Relaxed structures from a DFT study of the reaction O-H* + Si(OEt)4 → O-Si(OEt)3* + EtOH (first ligand exchange) on hydroxylated monoclinic HfO2(-111), with 2.3 terminal OH and 2.3 bridging OH per nm²

They can include metastable forms and reference structures, such as a clean host or a free molecule. Learned potentials proposed many of the starting structures, and made any amorphous part.

A slab (C8H32Hf36O82Si), relaxed in r2SCAN+rVV10 with the first 45 atoms held:
159
Lattice="11.8704 0 0 -4.9449 11.0328 0 0 0 30" pbc="T T F"
H 5.751 0.775 6.004
H 0.148 4.439 6
H 6.411 8.122 6.001
O 6.536 0.742 6.556
O 0.933 4.409 6.553
O 7.196 8.091 6.554
H 7.313 2.317 6.789
H 1.708 5.995 6.787
H -3.897 9.674 6.787
O 7.827 3.063 7.194
O 2.221 6.74 7.193
O -3.384 10.418 7.194
O 10.59 0.437 7.717
O 4.985 4.115 7.717
O -0.62 7.793 7.717
O 4.18 0.523 7.891
O -1.425 4.201 7.891
O 4.84 7.878 7.891
O 1.743 1.992 8.309
Hf 9.5 2.307 8.263
O 8.008 5.67 8.308
Hf 3.895 5.984 8.263
O 2.403 9.348 8.307
Hf -1.71 9.662 8.263
Hf 6.26 0.164 8.485
O 8.253 0.694 8.528
Hf 3.756 2.563 8.468
Hf 0.655 3.841 8.484
O 2.648 4.372 8.528
Hf -1.849 6.241 8.467
Hf 6.92 7.519 8.484
O -2.957 8.05 8.527
Hf 4.416 9.918 8.467
Hf 0.508 0.409 8.787
Hf 6.774 4.087 8.787
Hf 1.168 7.764 8.787
O 5.817 2.115 9.188
O 0.213 5.793 9.187
O 6.478 9.47 9.187
O -0.555 2.245 9.378
O 5.71 5.923 9.378
O 0.105 9.6 9.378
O 8.502 3.201 9.729
O 2.897 6.879 9.728
O -2.708 10.556 9.728
O 3.695 2.763 10.427
O -1.909 6.457 10.441
O 4.37 10.122 10.434
O 6.609 0.138 10.787
O 1.005 3.828 10.787
O 7.29 7.513 10.806
O 0.212 0.29 10.946
O 6.473 3.986 10.936
O 0.861 7.662 10.948
Hf 5.491 1.975 11.286
Hf -0.13 5.667 11.319
Hf 6.16 9.328 11.292
Hf -0.264 2.276 11.533
Hf 5.999 5.968 11.536
O 4.222 0.413 11.619
O -1.385 4.081 11.601
O 4.882 7.774 11.589
Hf 0.386 9.636 11.594
O 9.633 1.665 11.671
Hf 8.512 3.48 11.746
O 4.023 5.373 11.677
Hf 2.899 7.184 11.749
O -1.593 9.031 11.694
Hf -2.686 10.848 11.752
Hf 8.359 0.114 11.976
Hf 2.754 3.815 11.962
Hf -2.815 7.45 12.028
O 1.786 1.788 12.351
O 8.038 5.466 12.365
O 2.426 9.162 12.357
O 7.223 1.938 12.481
O 1.625 5.645 12.501
O -3.972 9.305 12.557
O 4.555 3.025 12.818
O -1.079 6.63 12.892
O 5.216 10.316 12.862
O -0.263 2.545 13.556
O 6.007 6.292 13.566
O 0.34 9.872 13.625
O 8.798 3.447 13.874
O 3.213 7.207 13.907
O 2.427 3.707 14.041
O -2.364 10.879 13.962
O 8.051 0.007 14.069
O -3.144 7.352 14.17
Hf 1.487 1.707 14.492
Hf 7.741 5.332 14.475
Hf 2.092 9.048 14.496
O 5.593 1.454 14.765
Hf 7.588 1.926 14.797
Hf 4.499 3.278 14.768
O 0.001 5.048 14.828
Hf 1.985 5.619 14.802
Hf -3.604 9.33 14.753
Hf 5.151 10.577 14.814
O 6.314 8.782 14.926
O 0.253 0.116 14.967
Hf -1.266 3.414 15.029
O 6.513 3.799 14.962
Hf -1.122 6.806 14.966
Hf 4.998 7.165 15.033
O 0.908 7.434 15
Hf -0.598 10.935 15.18
O 9.678 1.548 15.435
O 4.077 5.292 15.415
O 3.264 1.801 15.512
O 9.489 5.167 15.503
O 3.93 9.022 15.546
O -1.463 8.902 15.551
O 1.211 10.172 16.019
O 0.432 2.694 16.093
O 6.689 6.345 16.102
H 0.952 3.455 16.476
H 1.701 10.866 16.52
H 7.26 6.985 16.554
O 1.76 4.945 16.723
O 7.332 1.458 16.762
O -3.478 8.947 16.801
O -1.646 7.102 17.089
O -1.498 10.662 17.109
H 2.571 4.894 17.236
H 8.134 1.44 17.29
H 1.766 8.346 17.413
Si -1.653 8.864 17.404
H -4.029 9.182 17.555
H 0.716 6.979 17.737
H 4.347 1.359 17.757
H 8.304 5.219 17.809
H -1.067 5.275 17.812
H 1.869 1.636 17.97
C 0.984 7.978 18.091
O -0.101 8.863 18.058
C 3.723 0.56 18.172
C -1.639 6.143 18.156
C 8.841 5.744 18.597
C 2.447 1.13 18.745
H 4.324 0.039 18.917
H 8.273 6.628 18.89
O -2.48 8.932 18.9
H -1.086 6.575 18.992
H 1.837 0.335 19.176
H 2.682 1.853 19.53
H 8.912 5.083 19.466
H 2.471 7.281 19.483
C 1.567 7.895 19.49
H 1.83 8.892 19.85
H 0.864 7.453 20.199
C -1.95 8.946 20.206
H -1.23 8.132 20.346
H -1.399 9.876 20.395
H 8.252 7.871 21.053
H -3.799 9.63 21.08
C -3.086 8.812 21.2
H -2.705 8.836 22.223

A slab (C8H32Hf36O82Si), relaxed in r2SCAN+rVV10 with the first 45 atoms held:
159
Lattice="11.8704 0 0 -4.9449 11.0328 0 0 0 30" pbc="T T F"
H 5.751 0.775 6.004
H 0.148 4.439 6
H 6.411 8.122 6.001
O 6.536 0.742 6.556
O 0.933 4.409 6.553
O 7.196 8.091 6.554
H 7.313 2.317 6.789
H 1.708 5.995 6.787
H -3.897 9.674 6.787
O 7.827 3.063 7.194
O 2.221 6.74 7.193
O -3.384 10.418 7.194
O 10.59 0.437 7.717
O 4.985 4.115 7.717
O -0.62 7.793 7.717
O 4.18 0.523 7.891
O -1.425 4.201 7.891
O 4.84 7.878 7.891
O 1.743 1.992 8.309
Hf 9.5 2.307 8.263
O 8.008 5.67 8.308
Hf 3.895 5.984 8.263
O 2.403 9.348 8.307
Hf -1.71 9.662 8.263
Hf 6.26 0.164 8.485
O 8.253 0.694 8.528
Hf 3.756 2.563 8.468
Hf 0.655 3.841 8.484
O 2.648 4.372 8.528
Hf -1.849 6.241 8.467
Hf 6.92 7.519 8.484
O -2.957 8.05 8.527
Hf 4.416 9.918 8.467
Hf 0.508 0.409 8.787
Hf 6.774 4.087 8.787
Hf 1.168 7.764 8.787
O 5.817 2.115 9.188
O 0.213 5.793 9.187
O 6.478 9.47 9.187
O -0.555 2.245 9.378
O 5.71 5.923 9.378
O 0.105 9.6 9.378
O 8.502 3.201 9.729
O 2.897 6.879 9.728
O -2.708 10.556 9.728
O 3.695 2.767 10.428
O -1.909 6.457 10.442
O 4.37 10.121 10.434
O 6.608 0.138 10.787
O 1.005 3.828 10.787
O 7.29 7.514 10.806
O 0.212 0.29 10.945
O 6.473 3.986 10.937
O 0.861 7.662 10.948
Hf 5.489 1.975 11.287
Hf -0.13 5.668 11.321
Hf 6.16 9.327 11.292
Hf -0.264 2.276 11.531
Hf 5.999 5.969 11.536
O 4.222 0.413 11.616
O -1.386 4.081 11.601
O 4.882 7.774 11.588
Hf 0.385 9.636 11.596
O 9.632 1.664 11.669
Hf 8.512 3.481 11.744
O 4.025 5.372 11.678
O -1.594 9.033 11.693
Hf 2.899 7.181 11.75
Hf -2.685 10.849 11.751
Hf 8.359 0.112 11.974
Hf 2.754 3.815 11.966
Hf -2.814 7.452 12.03
O 1.788 1.79 12.349
O 8.038 5.467 12.364
O 2.424 9.16 12.356
O 7.221 1.936 12.482
O 1.626 5.643 12.501
O -3.972 9.308 12.558
O 4.554 3.022 12.823
O -1.079 6.635 12.893
O 5.216 10.314 12.86
O -0.261 2.545 13.551
O 6.008 6.296 13.567
O 0.336 9.873 13.627
O 8.796 3.442 13.867
O 3.216 7.202 13.909
O 2.429 3.705 14.049
O -2.36 10.885 13.964
O 8.051 0.006 14.066
O -3.143 7.357 14.17
Hf 1.491 1.71 14.487
Hf 7.741 5.331 14.472
Hf 2.09 9.043 14.493
O 5.591 1.45 14.77
Hf 7.589 1.925 14.786
Hf 4.498 3.273 14.775
O 0.002 5.051 14.82
Hf 1.984 5.621 14.815
Hf -3.603 9.334 14.751
Hf 5.152 10.577 14.811
O 6.317 8.784 14.936
O 0.251 0.123 14.957
Hf -1.266 3.416 15.021
O 6.514 3.795 14.959
Hf -1.118 6.812 14.97
Hf 5.001 7.163 15.037
O 0.91 7.436 15.007
Hf -0.598 10.931 15.195
O 9.676 1.549 15.432
O 4.081 5.289 15.42
O 3.264 1.792 15.53
O 9.492 5.16 15.481
O 3.933 9.021 15.539
O -1.475 8.918 15.559
O 1.224 10.167 16.016
O 0.432 2.703 16.085
O 6.696 6.338 16.104
H 0.949 3.461 16.476
H 1.731 10.892 16.461
H 7.275 6.959 16.569
O 1.749 4.964 16.733
O 7.332 1.433 16.752
O -3.479 9.022 16.812
O -1.762 7.093 17.05
O -1.438 10.645 17.17
H 8.14 1.407 17.271
H 2.55 4.932 17.263
Si -1.676 8.845 17.41
H -4.053 9.21 17.559
H 1.512 1.358 17.712
H -1.013 5.279 17.658
H 2.548 8.519 17.692
H 8.375 5.096 17.848
H 4.035 1.441 17.919
O -0.099 8.561 17.936
C -1.596 6.106 18.078
C 3.455 0.572 18.24
H 0.947 10.308 18.342
C 2.039 0.975 18.585
C 8.946 5.622 18.613
C 2.148 8.561 18.706
C 0.815 9.286 18.715
H -0.978 6.547 18.861
O -2.486 8.897 18.918
H 1.491 0.127 18.995
H 8.355 6.468 18.967
H 3.959 0.144 19.108
H 2.02 7.539 19.071
H 2.061 1.766 19.339
H 2.871 9.074 19.346
H 9.108 4.943 19.454
H 0.465 9.37 19.753
C -2.001 8.798 20.235
H -1.249 8.005 20.322
H -1.511 9.734 20.538
H 8.225 7.583 20.941
H -3.901 9.325 21.102
C -3.158 8.529 21.178
H -2.807 8.485 22.211

A slab (C8H32Hf36O82Si), relaxed in r2SCAN+rVV10 with the first 45 atoms held:
159
Lattice="11.8704 0 0 -4.9449 11.0328 0 0 0 30" pbc="T T F"
H 5.751 0.775 6.004
H 0.148 4.439 6
H 6.411 8.122 6.001
O 6.536 0.742 6.556
O 0.933 4.409 6.553
O 7.196 8.091 6.554
H 7.313 2.317 6.789
H 1.708 5.995 6.787
H -3.897 9.674 6.787
O 7.827 3.063 7.194
O 2.221 6.74 7.193
O -3.384 10.418 7.194
O 10.59 0.437 7.717
O 4.985 4.115 7.717
O -0.62 7.793 7.717
O 4.18 0.523 7.891
O -1.425 4.201 7.891
O 4.84 7.878 7.891
O 1.743 1.992 8.309
Hf 9.5 2.307 8.263
O 8.008 5.67 8.308
Hf 3.895 5.984 8.263
O 2.403 9.348 8.307
Hf -1.71 9.662 8.263
Hf 6.26 0.164 8.485
O 8.253 0.694 8.528
Hf 3.756 2.563 8.468
Hf 0.655 3.841 8.484
O 2.648 4.372 8.528
Hf -1.849 6.241 8.467
Hf 6.92 7.519 8.484
O -2.957 8.05 8.527
Hf 4.416 9.918 8.467
Hf 0.508 0.409 8.787
Hf 6.774 4.087 8.787
Hf 1.168 7.764 8.787
O 5.817 2.115 9.188
O 0.213 5.793 9.187
O 6.478 9.47 9.187
O -0.555 2.245 9.378
O 5.71 5.923 9.378
O 0.105 9.6 9.378
O 8.502 3.201 9.729
O 2.897 6.879 9.728
O -2.708 10.556 9.728
O 3.696 2.767 10.428
O -1.908 6.459 10.442
O 4.369 10.121 10.434
O 6.608 0.138 10.787
O 1.006 3.829 10.787
O 7.291 7.513 10.806
O 0.212 0.29 10.945
O 6.474 3.986 10.937
O 0.861 7.662 10.948
Hf 5.49 1.975 11.286
Hf -0.129 5.668 11.322
Hf 6.16 9.327 11.291
Hf -0.265 2.277 11.53
Hf 6 5.968 11.537
O 4.221 0.414 11.615
O -1.386 4.082 11.597
O 4.882 7.774 11.588
Hf 0.385 9.636 11.597
O 9.632 1.664 11.671
Hf 8.512 3.481 11.745
O 4.025 5.372 11.678
O -1.593 9.032 11.694
Hf 2.898 7.182 11.751
Hf -2.685 10.848 11.75
Hf 8.358 0.112 11.975
Hf 2.754 3.817 11.965
Hf -2.813 7.45 12.03
O 1.787 1.79 12.345
O 8.039 5.467 12.364
O 2.423 9.16 12.357
O 7.222 1.937 12.482
O 1.626 5.643 12.501
O -3.972 9.306 12.556
O 4.555 3.023 12.822
O -1.079 6.632 12.897
O 5.215 10.312 12.859
O -0.26 2.553 13.551
O 6.01 6.296 13.567
O 0.335 9.876 13.628
O 8.801 3.443 13.868
O 3.215 7.201 13.909
O 2.43 3.707 14.047
O -2.36 10.882 13.96
O 8.051 0.007 14.066
O -3.141 7.357 14.172
Hf 1.488 1.709 14.478
Hf 7.744 5.331 14.473
Hf 2.088 9.044 14.494
Hf -3.604 9.334 14.744
O 5.595 1.452 14.776
Hf 7.592 1.926 14.787
Hf 4.5 3.274 14.773
O 0.004 5.051 14.832
Hf 1.986 5.62 14.817
Hf 5.15 10.576 14.809
O 0.249 0.123 14.946
O 6.316 8.784 14.935
Hf -1.262 3.415 15.028
O 6.516 3.796 14.957
Hf -1.117 6.812 14.976
Hf 5.001 7.163 15.036
O 0.91 7.436 15.01
Hf -0.6 10.937 15.201
O 9.68 1.548 15.432
O 4.083 5.289 15.419
O 3.265 1.786 15.509
O 9.493 5.158 15.486
O 3.931 9.02 15.539
O -1.474 8.924 15.562
O 1.22 10.17 16.016
O 0.44 2.689 16.092
O 6.696 6.337 16.103
H 0.957 3.447 16.48
H 1.727 10.891 16.466
H 7.275 6.952 16.575
O 1.759 4.959 16.736
O 7.341 1.434 16.753
O -3.486 9.049 16.806
O -1.78 7.103 17.051
O -1.45 10.67 17.192
H 8.151 1.405 17.27
H 2.563 4.929 17.26
Si -1.69 8.858 17.407
H 2.236 1.228 17.563
H -4.068 9.207 17.556
H -1.026 5.299 17.681
H 2.533 8.553 17.7
H 4.673 1.955 17.834
H 8.358 5.106 17.85
O -0.113 8.578 17.93
C 2.978 0.633 18.098
C -1.618 6.125 18.089
H 0.905 10.339 18.319
C 4.074 1.524 18.64
C 8.922 5.636 18.617
C 2.13 8.612 18.712
C 0.79 9.322 18.705
H 2.471 0.103 18.904
H -1.012 6.577 18.875
O -2.51 8.879 18.912
H 8.327 6.479 18.97
H 2.015 7.596 19.098
H 3.629 2.342 19.211
H 4.752 0.977 19.295
H 2.846 9.146 19.342
H 9.084 4.957 19.459
H 0.436 9.416 19.739
C -1.993 8.872 20.221
H -1.217 8.105 20.333
H -1.518 9.837 20.453
H 8.29 7.649 21.024
H -3.892 9.388 21.096
C -3.121 8.623 21.201
H -2.75 8.647 22.228

A slab (C8H32Hf36O82Si), relaxed in r2SCAN+rVV10 with the first 45 atoms held:
159
Lattice="11.8704 0 0 -4.9449 11.0328 0 0 0 30" pbc="T T F"
H 5.751 0.775 6.004
H 0.148 4.439 6
H 6.411 8.122 6.001
O 6.536 0.742 6.556
O 0.933 4.409 6.553
O 7.196 8.091 6.554
H 7.313 2.317 6.789
H 1.708 5.995 6.787
H -3.897 9.674 6.787
O 7.827 3.063 7.194
O 2.221 6.74 7.193
O -3.384 10.418 7.194
O 10.59 0.437 7.717
O 4.985 4.115 7.717
O -0.62 7.793 7.717
O 4.18 0.523 7.891
O -1.425 4.201 7.891
O 4.84 7.878 7.891
O 1.743 1.992 8.309
Hf 9.5 2.307 8.263
O 8.008 5.67 8.308
Hf 3.895 5.984 8.263
O 2.403 9.348 8.307
Hf -1.71 9.662 8.263
Hf 6.26 0.164 8.485
O 8.253 0.694 8.528
Hf 3.756 2.563 8.468
Hf 0.655 3.841 8.484
O 2.648 4.372 8.528
Hf -1.849 6.241 8.467
Hf 6.92 7.519 8.484
O -2.957 8.05 8.527
Hf 4.416 9.918 8.467
Hf 0.508 0.409 8.787
Hf 6.774 4.087 8.787
Hf 1.168 7.764 8.787
O 5.817 2.116 9.188
O 0.213 5.793 9.187
O 6.478 9.47 9.187
O -0.556 2.245 9.378
O 5.71 5.923 9.378
O 0.104 9.6 9.378
O 8.502 3.201 9.728
O 2.897 6.879 9.728
O -2.708 10.556 9.728
O 3.706 2.77 10.432
O -1.915 6.441 10.44
O 4.359 10.113 10.433
O 6.615 0.158 10.789
O 1 3.83 10.792
O 7.278 7.498 10.793
O 0.203 0.291 10.945
O 6.474 3.978 10.935
O 0.864 7.654 10.938
Hf 5.493 1.982 11.297
Hf -0.131 5.664 11.318
Hf 6.159 9.324 11.295
Hf 5.997 5.954 11.536
Hf 0.392 9.632 11.539
O 4.225 0.415 11.612
Hf -0.268 2.276 11.567
O -1.381 4.085 11.63
O 4.885 7.767 11.634
O 9.621 1.683 11.675
O 4.013 5.361 11.664
Hf 2.901 7.169 11.746
O -1.58 9.032 11.675
Hf -2.698 10.842 11.745
Hf 8.52 3.499 11.754
Hf 8.363 0.12 11.978
Hf 2.749 3.799 11.973
Hf -2.827 7.458 12.015
O 1.782 1.796 12.323
O 2.432 9.149 12.344
O 8.025 5.468 12.368
O 7.247 1.971 12.515
O 1.621 5.628 12.511
O -3.965 9.288 12.514
O 4.55 3.014 12.84
O 5.208 10.363 12.832
O -1.062 6.671 12.881
O -0.288 2.481 13.599
O 5.964 6.17 13.573
O 0.388 9.902 13.564
O 3.165 7.199 13.913
O -2.411 10.884 13.901
O 8.828 3.573 13.978
O 2.413 3.657 14.065
O -3.177 7.303 14.132
O 3.071 11.006 14.072
Hf 1.474 1.665 14.468
Hf 7.692 5.364 14.511
Hf 2.125 9.044 14.488
O 5.609 1.402 14.721
O 6.242 8.726 14.698
Hf 7.598 1.93 14.796
Hf 4.485 3.218 14.799
O -0.078 5.063 14.792
Hf 1.942 5.591 14.791
Hf -3.635 9.282 14.807
Hf 5.153 10.55 14.79
Hf -1.12 6.941 14.922
O 0.241 0.071 15.008
O 6.497 3.773 15.018
Hf 4.971 7.151 15.007
O 0.892 7.462 14.988
Hf -0.602 10.85 15.009
Hf -1.258 3.427 15.142
O 9.654 1.507 15.382
O 4.022 5.245 15.396
O -1.555 8.975 15.376
O 3.28 1.664 15.553
O 3.911 9.013 15.568
O 9.435 5.352 15.784
O 0.534 2.665 16.042
O 6.603 6.391 16.066
O 1.065 10.074 16.095
H 1.003 3.419 16.48
H 7.143 7.084 16.525
H 1.578 10.824 16.491
O 7.288 1.377 16.737
O 1.696 5.022 16.739
O 7.932 8.689 16.72
O -1.066 6.687 17.145
H 2.521 4.977 17.23
H 8.081 1.326 17.277
O -1.652 3.717 17.296
H -3.183 8.57 17.301
H 0.613 7.824 17.376
Si -2.043 5.37 17.635
H 10.127 1.748 17.773
H 6.939 4.269 17.769
H -1.267 9.308 17.879
O 8.297 5.802 18.035
C -0.189 7.456 18.014
H 0.577 2.078 18.291
C 10.366 2.67 18.308
H 5.735 6.317 18.52
C 7.342 4.895 18.575
C -0.935 8.606 18.646
H 0.225 6.77 18.75
C -0.137 2.566 18.949
H 9.603 2.861 19.06
H 0.23 3.549 19.231
O -1.407 5.216 19.185
C 6.229 5.669 19.245
H -1.801 8.262 19.215
H 7.826 4.231 19.305
H -0.272 9.143 19.327
H 5.49 4.981 19.66
H -0.238 1.966 19.857
H 6.619 6.289 20.054
H -2.776 6.332 20.261
C -1.815 5.82 20.391
H -1.077 6.58 20.681
H 9.188 4.037 21.257
C -1.917 4.78 21.49
H -0.965 4.262 21.616
H -2.181 5.252 22.439

A slab (H12Hf36O78), relaxed in r2SCAN+rVV10 with the first 45 atoms held:
126
Lattice="11.8704 0 0 -4.9449 11.0328 0 0 0 30" pbc="T T F"
H 5.751 0.775 6.004
H 0.148 4.439 6
H 6.411 8.122 6.001
O 6.536 0.742 6.556
O 0.933 4.409 6.553
O 7.196 8.091 6.554
H 7.313 2.317 6.789
H 1.708 5.995 6.787
H -3.897 9.674 6.787
O 7.827 3.063 7.194
O 2.221 6.74 7.193
O -3.384 10.418 7.194
O 10.59 0.437 7.717
O 4.985 4.115 7.717
O -0.62 7.793 7.717
O 4.18 0.523 7.891
O -1.425 4.201 7.891
O 4.84 7.878 7.891
O 1.743 1.992 8.309
Hf 9.5 2.307 8.263
O 8.008 5.67 8.308
Hf 3.895 5.984 8.263
O 2.403 9.348 8.307
Hf -1.71 9.662 8.263
Hf 6.26 0.164 8.485
O 8.253 0.694 8.528
Hf 3.756 2.563 8.468
Hf 0.655 3.841 8.484
O 2.648 4.372 8.528
Hf -1.849 6.241 8.467
Hf 6.92 7.519 8.484
O -2.957 8.05 8.527
Hf 4.416 9.918 8.467
Hf 0.508 0.409 8.787
Hf 6.774 4.087 8.787
Hf 1.168 7.764 8.787
O 5.817 2.116 9.188
O 0.213 5.793 9.187
O 6.478 9.47 9.187
O -0.556 2.245 9.378
O 5.71 5.923 9.378
O 0.104 9.6 9.378
O 8.502 3.201 9.728
O 2.897 6.879 9.728
O -2.708 10.556 9.728
O 3.713 2.783 10.443
O -1.897 6.469 10.428
O 4.354 10.129 10.433
O 6.626 0.168 10.802
O 1.017 3.821 10.8
O 7.275 7.515 10.774
O 0.202 0.308 10.946
O 6.467 3.969 10.95
O 0.865 7.657 10.938
Hf 5.494 1.98 11.299
Hf -0.11 5.654 11.291
Hf 6.156 9.33 11.28
Hf 5.997 5.962 11.537
Hf 0.392 9.644 11.543
O 4.218 0.416 11.563
Hf -0.281 2.288 11.597
O -1.385 4.093 11.555
O 4.878 7.76 11.587
O 9.613 1.677 11.693
Hf 8.521 3.512 11.736
O 4.03 5.337 11.713
O -1.569 9.051 11.713
Hf 2.906 7.156 11.753
Hf -2.705 10.865 11.758
Hf 8.361 0.111 12.007
Hf 2.748 3.781 12.005
Hf -2.847 7.493 11.975
O 8.038 5.502 12.313
O 1.758 1.8 12.373
O 2.423 9.131 12.352
O 1.623 5.623 12.512
O -3.976 9.319 12.494
O 7.241 1.963 12.575
O -1.058 6.667 12.839
O 5.188 10.307 12.833
O 4.535 2.9 12.894
O -0.289 2.591 13.62
O 6.009 6.266 13.56
O 0.446 10.049 13.567
O 8.876 3.596 13.835
O 3.204 7.187 13.921
O -2.382 10.901 13.925
O 2.433 3.673 14.102
O -3.171 7.37 14.071
O 3.047 10.989 14.112
Hf 1.433 1.707 14.522
Hf 7.772 5.392 14.454
Hf 2.162 9.038 14.489
Hf 7.694 2.023 14.751
Hf 4.519 3.223 14.841
O 6.509 3.823 14.823
O -0.032 5.065 14.83
Hf 1.959 5.588 14.829
Hf -1.101 6.9 14.797
O 6.296 8.713 14.808
Hf -3.576 9.304 14.829
Hf 5.168 10.51 14.781
O 0.254 0.08 14.984
Hf 5.013 7.125 15.037
O 0.915 7.457 14.999
O 5.749 1.44 15.144
Hf -0.58 10.855 15.051
O 9.715 1.435 15.162
Hf -1.369 3.47 15.196
O 4.084 5.233 15.428
O -1.489 8.945 15.356
O 3.279 1.669 15.547
O -2.355 5.435 15.567
O 3.927 8.972 15.578
O 0.392 2.694 16.146
O 6.709 6.342 16.113
O 1.028 9.937 16.144
O 8.62 3.06 16.44
H 7.264 7.037 16.519
H 0.907 3.43 16.557
H 0.745 9.199 16.696
O 1.737 5.039 16.77
O -3.719 8.908 16.799
H 8.187 3.807 16.868
H 2.549 4.987 17.281
H 7.375 9.178 17.295

A slab (C6H26Hf36O81Si), relaxed in r2SCAN+rVV10 with the first 45 atoms held:
150
Lattice="11.8704 0 0 -4.9449 11.0328 0 0 0 30" pbc="T T F"
H 5.751 0.775 6.004
H 0.148 4.439 6
H 6.411 8.122 6.001
O 6.536 0.742 6.556
O 0.933 4.409 6.553
O 7.196 8.091 6.554
H 7.313 2.317 6.789
H 1.708 5.995 6.787
H -3.897 9.674 6.787
O 7.827 3.063 7.194
O 2.221 6.74 7.193
O -3.384 10.418 7.194
O 10.59 0.437 7.717
O 4.985 4.115 7.717
O -0.62 7.793 7.717
O 4.18 0.523 7.891
O -1.425 4.201 7.891
O 4.84 7.878 7.891
O 1.743 1.992 8.309
Hf 9.5 2.307 8.263
O 8.008 5.67 8.308
Hf 3.895 5.984 8.263
O 2.403 9.348 8.307
Hf -1.71 9.662 8.263
Hf 6.26 0.164 8.485
O 8.253 0.694 8.528
Hf 3.756 2.563 8.468
Hf 0.655 3.841 8.484
O 2.648 4.372 8.528
Hf -1.849 6.241 8.467
Hf 6.92 7.519 8.484
O -2.957 8.05 8.527
Hf 4.416 9.918 8.467
Hf 0.508 0.409 8.787
Hf 6.774 4.087 8.787
Hf 1.168 7.764 8.787
O 5.817 2.115 9.188
O 0.213 5.793 9.187
O 6.478 9.47 9.187
O -0.555 2.245 9.378
O 5.71 5.923 9.378
O 0.105 9.6 9.378
O 8.502 3.201 9.729
O 2.897 6.879 9.728
O -2.708 10.556 9.728
O 3.698 2.762 10.431
O -1.908 6.447 10.437
O 4.361 10.12 10.434
O 6.609 0.144 10.79
O 1.007 3.827 10.786
O 7.282 7.504 10.799
O 0.207 0.295 10.941
O 6.471 3.979 10.937
O 0.865 7.66 10.945
Hf 5.494 1.976 11.291
Hf -0.122 5.663 11.308
Hf 6.153 9.329 11.291
Hf -0.267 2.277 11.538
Hf 6 5.959 11.543
O 4.224 0.414 11.621
O -1.383 4.084 11.609
O 4.885 7.771 11.607
Hf 0.387 9.635 11.588
O 9.626 1.674 11.675
Hf 8.511 3.488 11.749
O 4.021 5.365 11.672
Hf 2.903 7.179 11.748
O -1.588 9.035 11.695
Hf -2.688 10.852 11.751
Hf 8.358 0.117 11.981
Hf 2.756 3.805 11.967
Hf -2.824 7.453 12.011
O 1.774 1.795 12.348
O 8.035 5.463 12.362
O 2.426 9.157 12.358
O 7.228 1.946 12.501
O 1.631 5.635 12.503
O -3.971 9.306 12.516
O 4.557 3.014 12.834
O 5.207 10.345 12.85
O -1.06 6.649 12.868
O -0.275 2.541 13.568
O 5.99 6.232 13.577
O 0.354 9.885 13.623
O 8.8 3.489 13.902
O 3.216 7.198 13.908
O -2.391 10.903 13.949
O 2.427 3.682 14.054
O -3.166 7.323 14.119
O 3.093 11.03 14.081
Hf 1.477 1.698 14.494
Hf 7.743 5.349 14.499
Hf 2.106 9.038 14.502
Hf -3.664 9.316 14.734
O 5.597 1.425 14.778
Hf 7.59 1.931 14.807
Hf 4.5 3.252 14.788
O 0.001 5.048 14.796
Hf 1.994 5.608 14.788
O 6.255 8.761 14.783
Hf 5.133 10.572 14.809
Hf -1.104 6.816 14.906
O 0.226 0.114 14.976
Hf -1.268 3.432 15.04
O 6.513 3.788 14.999
Hf 4.998 7.151 15.035
O 0.918 7.43 14.983
Hf -0.602 10.906 15.15
O 9.663 1.562 15.431
O 4.068 5.266 15.416
O -1.563 8.926 15.403
O 3.262 1.757 15.55
O 9.508 5.239 15.564
O 3.921 9.015 15.567
O 0.426 2.698 16.102
O 6.699 6.399 16.107
O 1.171 10.08 16.075
H 0.951 3.456 16.479
H 7.236 7.113 16.506
H 1.677 10.805 16.517
O 1.753 4.96 16.719
O -3.62 8.783 16.701
O 7.32 1.389 16.756
O -1.176 7.364 17.085
H 2.573 4.903 17.217
Si -2.051 8.849 17.182
O -1.362 10.447 17.155
H 8.124 1.364 17.283
H 2.022 1.506 17.842
H -0.418 5.6 17.764
H 4.494 1.054 17.96
H 1.305 7.383 17.989
C -0.669 6.575 18.184
C 3.759 0.31 18.282
C 2.455 0.957 18.678
C 0.562 7.221 18.77
O -2.197 8.851 18.848
H -1.456 6.452 18.928
H 1.744 0.201 19.012
H 8.351 7.266 19.106
H -0.758 10.765 19.099
H 0.311 8.175 19.235
H 7.671 8.87 19.349
H 2.627 1.657 19.499
H 0.997 6.565 19.528
C -3.3 8.264 19.515
C -2.986 8.167 20.991
H -2.104 7.545 21.158
H -2.782 9.158 21.4
H 8.045 7.732 21.537
